Relaxed structures: Pm-3m LaMg(110) on F-43m ZnS(110)

1 cell of LaMg(110) on 1 of ZnS(110), with [001] along [1-10]; the film is strained by −4.2% and −4.2% in the plane and +2.6% along its normal. The learned potential PET-MAD placed the film on the substrate, for up to three pairs of terminations. DFT then relaxed up to 6 Å on each side of the interface, with the rest of the substrate held and the rest of the film rigid, and the same atoms of each slab alone.

The strained slab of Pm-3m LaMg(110) alone (5 La and 5 Mg atoms), relaxed in r2SCAN+rVV10:
10
Lattice="3.7975 0 0 0 5.3705 0 0 0 25.6" pbc="T T F"
La 3.786 2.508 6.932
Mg 1.887 5.193 7.253
Mg 1.887 2.504 9.781
La 3.786 5.19 10.069
La 3.786 2.52 12.795
Mg 1.887 5.205 12.795
La 3.782 5.208 15.581
Mg 1.884 2.519 15.774
Mg 1.887 5.193 18.295
La 3.789 2.51 18.552
